Relaxed structures: F-43m AlSb(100) on Fd-3m Ge(100)

4 cells of AlSb(100) on 5 of Ge(100), with [011] along [01-3]; the film is strained by +2.6% and +2.6% in the plane and −2.8% along its normal. The learned potential PET-MAD placed the film on the substrate, for up to three pairs of terminations. DFT then relaxed up to 6 Å on each side of the interface, with the rest of the substrate held and the rest of the film rigid, and the same atoms of each slab alone.

The interface (32 Al, 80 Ge, 10 H and 32 Sb atoms), relaxed in r2SCAN+rVV10:
154
Lattice="4.0008 8.0016 0 -8.0016 4.0008 0 0 0 60.48" pbc="T T F"
H -2.807 2.016 7.44
H -1.188 2.007 7.445
H -6.807 6.016 7.44
H -5.189 6.008 7.445
H -2.807 6.016 7.44
H -1.188 6.008 7.445
H 1.194 6.016 7.44
H 2.812 6.008 7.445
H -2.807 10.017 7.44
H -1.188 10.009 7.445
Ge -3.996 2.009 8.385
Ge 0.005 2.009 8.385
Ge -3.996 6.01 8.385
Ge 0.005 6.01 8.385
Ge -3.996 10.011 8.385
Ge 0.003 0.008 9.762
Ge -3.997 4.009 9.762
Ge 0.003 4.009 9.762
Ge -3.997 8.01 9.762
Ge 0.003 8.01 9.762
Ge -5.998 4.005 11.171
Ge -1.997 4.005 11.171
Ge 2.004 4.005 11.171
Ge -1.997 8.006 11.171
Ge 2.004 8.006 11.171
Ge -1.999 2.005 12.592
Ge -6 6.005 12.592
Ge -1.999 6.005 12.592
Ge 2.001 6.005 12.592
Ge -2 10.006 12.592
Ge -4.001 2 14.009
Ge 0 2 14.009
Ge -4.001 6.001 14.009
Ge 0 6.001 14.009
Ge -4.001 10.002 14.009
Ge 0 0 15.423
Ge -4.001 4.001 15.423
Ge 0 4.001 15.423
Ge -4.001 8.002 15.423
Ge 0 8.002 15.423
Ge -6.001 4.001 16.838
Ge -2 4.001 16.838
Ge 2 4.001 16.838
Ge -2 8.002 16.838
Ge 2 8.002 16.838
Ge -2 2 18.252
Ge -6.001 6.001 18.252
Ge -2 6.001 18.252
Ge 2 6.001 18.252
Ge -2 10.002 18.252
Ge -4.001 2 19.667
Ge 0 2 19.667
Ge -4.001 6.001 19.667
Ge 0 6.001 19.667
Ge -4.001 10.002 19.667
Ge 0 0 21.081
Ge -4.001 4.001 21.081
Ge 0 4.001 21.081
Ge -4.001 8.002 21.081
Ge 0 8.002 21.081
Ge -6.001 4.001 22.496
Ge -2 4.001 22.496
Ge 2 4.001 22.496
Ge -2 8.002 22.496
Ge 2 8.002 22.496
Ge -2 2 23.91
Ge -6.001 6.001 23.91
Ge -2 6.001 23.91
Ge 2 6.001 23.91
Ge -2 10.002 23.91
Ge -0.007 1.919 25.285
Ge -0.006 6.091 25.292
Ge -3.983 9.892 25.331
Ge -4.019 2.054 25.352
Ge -3.989 6.033 25.366
Ge 0.001 4.01 26.506
Ge -4.027 11.88 26.686
Ge -4.022 4.061 26.802
Ge -0.059 8.076 26.79
Ge -3.968 7.965 26.917
Ge -1.874 3.972 28.015
Ge 1.846 4.035 28.081
Ge 1.992 7.946 28.112
Ge -6.096 4.045 28.181
Ge -1.947 8.068 28.463
Ge -1.43 1.961 29.349
Ge -6.876 6.057 29.394
Ge -1.24 5.847 29.528
Ge 1.295 5.989 29.481
Ge -1.586 10.271 29.754
Al -3.233 2.37 30.967
Al -5.294 9.059 31.241
Sb -2.011 4.634 31.886
Sb -5.935 6.578 31.893
Sb -3.364 10.671 31.927
Sb 0.119 8.124 32.113
Al 0.08 3.648 33.39
Al -3.872 5.646 33.475
Al 2.3 7.635 33.467
Al -1.637 9.457 33.584
Sb 1.28 5.557 34.94
Sb -0.748 1.618 34.983
Sb -4.759 3.583 34.995
Sb -2.815 7.559 35.04
Al -2.769 2.569 36.497
Al -6.77 4.57 36.497
Al -0.769 6.57 36.497
Al -4.77 8.571 36.497
Sb -1.769 4.57 37.996
Sb -5.77 6.57 37.996
Sb 0.231 8.571 37.996
Sb -3.77 10.571 37.996
Al 0.231 3.57 39.495
Al -3.77 5.57 39.495
Al 2.232 7.57 39.495
Al -1.769 9.571 39.495
Sb -0.769 1.569 40.994
Sb -4.77 3.57 40.994
Sb 1.231 5.57 40.994
Sb -2.769 7.57 40.994
Al -2.769 2.569 42.493
Al -6.77 4.57 42.493
Al -0.769 6.57 42.493
Al -4.77 8.571 42.493
Sb -1.769 4.57 43.992
Sb -5.77 6.57 43.992
Sb 0.231 8.571 43.992
Sb -3.77 10.571 43.992
Al 0.231 3.57 45.491
Al -3.77 5.57 45.491
Al 2.232 7.57 45.491
Al -1.769 9.571 45.491
Sb -0.769 1.569 46.99
Sb -4.77 3.57 46.99
Sb 1.231 5.57 46.99
Sb -2.769 7.57 46.99
Al -2.769 2.569 48.489
Al -6.77 4.57 48.489
Al -0.769 6.57 48.489
Al -4.77 8.571 48.489
Sb -1.76 4.602 49.985
Sb -5.792 6.544 49.988
Sb 0.21 8.544 49.988
Sb -3.76 10.604 49.985
Al 0.225 3.574 51.533
Al -3.773 5.571 51.533
Al 2.228 7.572 51.533
Al -1.776 9.576 51.533
Al -6.774 4.577 52.442
Al -0.773 6.578 52.442
Sb -0.992 1.68 53.079
Sb -4.557 3.463 53.078
Sb 1.444 5.464 53.078
Sb -2.992 7.682 53.079

The strained slab of F-43m AlSb(100) alone (32 Al and 32 Sb atoms), relaxed in r2SCAN+rVV10:
64
Lattice="4.0008 8.0016 0 -8.0016 4.0008 0 0 0 34.56" pbc="T T F"
Sb -1.651 4.796 6.622
Sb -5.903 6.294 6.623
Sb 0.098 8.294 6.622
Sb -3.651 10.797 6.623
Al -2.777 2.544 6.897
Al -4.776 8.545 6.895
Al 0.224 3.544 8.232
Al -3.777 5.544 8.232
Al 2.223 7.545 8.232
Al -1.776 9.545 8.232
Sb -0.782 1.546 9.781
Sb -4.772 3.541 9.781
Sb 1.229 5.541 9.781
Sb -2.782 7.547 9.781
Al -2.777 2.543 11.284
Al -6.778 4.544 11.284
Al -0.777 6.544 11.284
Al -4.777 8.544 11.284
Sb -1.777 4.544 12.783
Sb -5.777 6.544 12.783
Sb 0.224 8.544 12.783
Sb -3.777 10.545 12.783
Al 0.224 3.543 14.282
Al -3.777 5.544 14.282
Al 2.224 7.544 14.282
Al -1.777 9.545 14.282
Sb -0.777 1.543 15.781
Sb -4.777 3.543 15.781
Sb 1.224 5.544 15.781
Sb -2.777 7.544 15.781
Al -2.777 2.543 17.28
Al -6.778 4.544 17.28
Al -0.777 6.544 17.28
Al -4.777 8.544 17.28
Sb -1.777 4.544 18.779
Sb -5.777 6.544 18.779
Sb 0.224 8.544 18.779
Sb -3.777 10.545 18.779
Al 0.224 3.543 20.278
Al -3.777 5.544 20.278
Al 2.224 7.544 20.278
Al -1.777 9.545 20.278
Sb -0.777 1.543 21.777
Sb -4.777 3.543 21.777
Sb 1.224 5.544 21.777
Sb -2.777 7.544 21.777
Al -2.777 2.543 23.276
Al -6.778 4.544 23.276
Al -0.777 6.544 23.276
Al -4.777 8.544 23.276
Sb -1.767 4.576 24.772
Sb -5.799 6.518 24.775
Sb 0.202 8.518 24.775
Sb -3.767 10.577 24.772
Al 0.217 3.548 26.32
Al -3.78 5.545 26.321
Al 2.221 7.545 26.321
Al -1.783 9.549 26.32
Al -6.781 4.551 27.229
Al -0.78 6.551 27.229
Sb -0.999 1.654 27.866
Sb -4.564 3.437 27.866
Sb 1.437 5.437 27.866
Sb -3 7.655 27.866

The interface (32 Al, 80 Ge, 10 H and 32 Sb atoms), relaxed in r2SCAN+rVV10:
154
Lattice="4.0008 8.0016 0 -8.0016 4.0008 0 0 0 60.48" pbc="T T F"
H -2.807 2.016 6.538
H -1.188 2.007 6.543
H -6.807 6.016 6.538
H -5.189 6.008 6.543
H -2.807 6.016 6.538
H -1.188 6.008 6.543
H 1.194 6.016 6.538
H 2.812 6.008 6.543
H -2.807 10.017 6.538
H -1.188 10.009 6.543
Ge -3.996 2.009 7.482
Ge 0.005 2.009 7.482
Ge -3.996 6.01 7.482
Ge 0.005 6.01 7.482
Ge -3.996 10.011 7.482
Ge 0.003 0.008 8.859
Ge -3.997 4.009 8.859
Ge 0.003 4.009 8.859
Ge -3.997 8.01 8.859
Ge 0.003 8.01 8.859
Ge -5.998 4.005 10.268
Ge -1.997 4.005 10.268
Ge 2.004 4.005 10.268
Ge -1.997 8.006 10.268
Ge 2.004 8.006 10.268
Ge -1.999 2.005 11.689
Ge -6 6.005 11.689
Ge -1.999 6.005 11.689
Ge 2.001 6.005 11.689
Ge -2 10.006 11.689
Ge -4.001 2 13.106
Ge 0 2 13.106
Ge -4.001 6.001 13.106
Ge 0 6.001 13.106
Ge -4.001 10.002 13.106
Ge 0 0 14.521
Ge -4.001 4.001 14.521
Ge 0 4.001 14.521
Ge -4.001 8.002 14.521
Ge 0 8.002 14.521
Ge -6.001 4.001 15.935
Ge -2 4.001 15.935
Ge 2 4.001 15.935
Ge -2 8.002 15.935
Ge 2 8.002 15.935
Ge -2 2 17.35
Ge -6.001 6.001 17.35
Ge -2 6.001 17.35
Ge 2 6.001 17.35
Ge -2 10.002 17.35
Ge -4.001 2 18.764
Ge 0 2 18.764
Ge -4.001 6.001 18.764
Ge 0 6.001 18.764
Ge -4.001 10.002 18.764
Ge 0 0 20.179
Ge -4.001 4.001 20.179
Ge 0 4.001 20.179
Ge -4.001 8.002 20.179
Ge 0 8.002 20.179
Ge -6.001 4.001 21.593
Ge -2 4.001 21.593
Ge 2 4.001 21.593
Ge -2 8.002 21.593
Ge 2 8.002 21.593
Ge -2 2 23.008
Ge -6.001 6.001 23.008
Ge -2 6.001 23.008
Ge 2 6.001 23.008
Ge -2 10.002 23.008
Ge 0.015 1.891 24.437
Ge -3.993 2.043 24.368
Ge -0.009 5.94 24.404
Ge -4.017 6.068 24.447
Ge -4 10.027 24.456
Ge -0.049 8.016 25.668
Ge 0.014 3.883 25.795
Ge -4.032 4.031 25.8
Ge -3.981 8.079 25.915
Ge -4.007 11.958 26.012
Ge -2.003 3.966 27.171
Ge 1.803 7.958 27.237
Ge -1.889 8.197 27.241
Ge 1.946 4.128 27.292
Ge -5.903 3.95 27.414
Ge -1.397 6.028 28.309
Ge -2.771 1.999 28.501
Ge -5.62 6.132 28.613
Ge 1.15 6.041 28.701
Ge -1.266 10.102 29.071
Sb -3.35 6.239 30.062
Al -6.968 5.746 30.583
Sb -1.525 1.316 30.703
Al -2.32 8.573 30.928
Al -4.508 3.975 31.016
Al 1.69 6.685 31.082
Sb -4.345 9.458 32.52
Sb -0.484 7.278 32.561
Sb -2.563 3.123 32.677
Sb -6.031 5.249 32.929
Al -1.365 5.226 34.087
Al -5.254 7.458 34.165
Al 0.564 9.136 34.205
Al -3.359 11.309 34.18
Sb 0.646 4.278 35.669
Sb -3.354 6.279 35.669
Sb 2.647 8.279 35.669
Sb -1.354 10.279 35.669
Al -0.354 2.278 37.168
Al -4.355 4.278 37.168
Al 1.647 6.279 37.168
Al -2.354 8.279 37.168
Sb -2.354 3.278 38.667
Sb -6.355 5.279 38.667
Sb -0.354 7.279 38.667
Sb -4.355 9.279 38.667
Al -1.354 5.279 40.166
Al -5.355 7.279 40.166
Al 0.646 9.279 40.166
Al -3.354 11.28 40.166
Sb 0.646 4.278 41.665
Sb -3.354 6.279 41.665
Sb 2.647 8.279 41.665
Sb -1.354 10.279 41.665
Al -0.354 2.278 43.164
Al -4.355 4.278 43.164
Al 1.647 6.279 43.164
Al -2.354 8.279 43.164
Sb -2.354 3.278 44.663
Sb -6.355 5.279 44.663
Sb -0.354 7.279 44.663
Sb -4.355 9.279 44.663
Al -1.354 5.279 46.162
Al -5.355 7.279 46.162
Al 0.646 9.279 46.162
Al -3.354 11.28 46.162
Sb 0.646 4.278 47.661
Sb -3.354 6.279 47.661
Sb 2.647 8.279 47.661
Sb -1.354 10.279 47.661
Al -4.35 4.297 49.145
Al 1.652 6.297 49.145
Al -0.367 2.26 49.156
Al -2.367 8.261 49.156
Sb -2.356 3.299 50.659
Sb -6.342 5.293 50.659
Sb -0.341 7.294 50.659
Sb -4.356 9.3 50.659
Al -0.76 5.003 51.992
Al -5.94 7.592 51.991
Al 0.062 9.592 51.991
Al -2.761 11.005 51.992
Sb 0.595 4.185 53.983
Sb -1.405 10.186 53.983

The strained slab of F-43m AlSb(100) alone (32 Al and 32 Sb atoms), relaxed in r2SCAN+rVV10:
64
Lattice="4.0008 8.0016 0 -8.0016 4.0008 0 0 0 38.4" pbc="T T F"
Sb -3.332 6.223 6.847
Sb 2.398 8.359 6.872
Al -0.639 1.634 8.822
Al -4.031 4.818 8.82
Al 1.953 6.822 8.822
Al -2.629 7.625 8.82
Sb -2.333 3.233 10.184
Sb -6.342 5.213 10.172
Sb -0.343 7.215 10.184
Sb -4.333 9.235 10.172
Al -1.339 5.224 11.71
Al -5.369 7.239 11.695
Al 0.637 9.237 11.697
Al -3.334 11.223 11.71
Sb 0.649 4.228 13.209
Sb -3.352 6.228 13.209
Sb 2.649 8.229 13.209
Sb -1.352 10.229 13.209
Al -0.351 2.227 14.707
Al -4.352 4.228 14.707
Al 1.649 6.228 14.707
Al -2.352 8.229 14.707
Sb -2.352 3.228 16.206
Sb -6.353 5.228 16.206
Sb -0.351 7.228 16.206
Sb -4.352 9.229 16.206
Al -1.351 5.228 17.706
Al -5.352 7.228 17.706
Al 0.649 9.229 17.706
Al -3.352 11.229 17.706
Sb 0.649 4.228 19.204
Sb -3.352 6.228 19.204
Sb 2.649 8.229 19.204
Sb -1.352 10.229 19.204
Al -0.351 2.227 20.703
Al -4.352 4.228 20.703
Al 1.649 6.228 20.703
Al -2.352 8.229 20.703
Sb -2.352 3.228 22.202
Sb -6.353 5.228 22.202
Sb -0.351 7.228 22.202
Sb -4.352 9.229 22.202
Al -1.351 5.228 23.701
Al -5.352 7.228 23.701
Al 0.649 9.229 23.701
Al -3.352 11.229 23.701
Sb 0.649 4.228 25.2
Sb -3.352 6.228 25.2
Sb 2.649 8.229 25.2
Sb -1.352 10.229 25.2
Al -0.364 2.209 26.695
Al -4.347 4.246 26.684
Al 1.654 6.247 26.684
Al -2.365 8.21 26.695
Sb -2.354 3.248 28.198
Sb -6.34 5.243 28.198
Sb -0.338 7.243 28.198
Sb -4.354 9.249 28.198
Al -0.758 4.953 29.532
Al -5.937 7.542 29.53
Al 0.064 9.542 29.53
Al -2.758 10.954 29.532
Sb 0.598 4.135 31.522
Sb -1.402 10.136 31.522
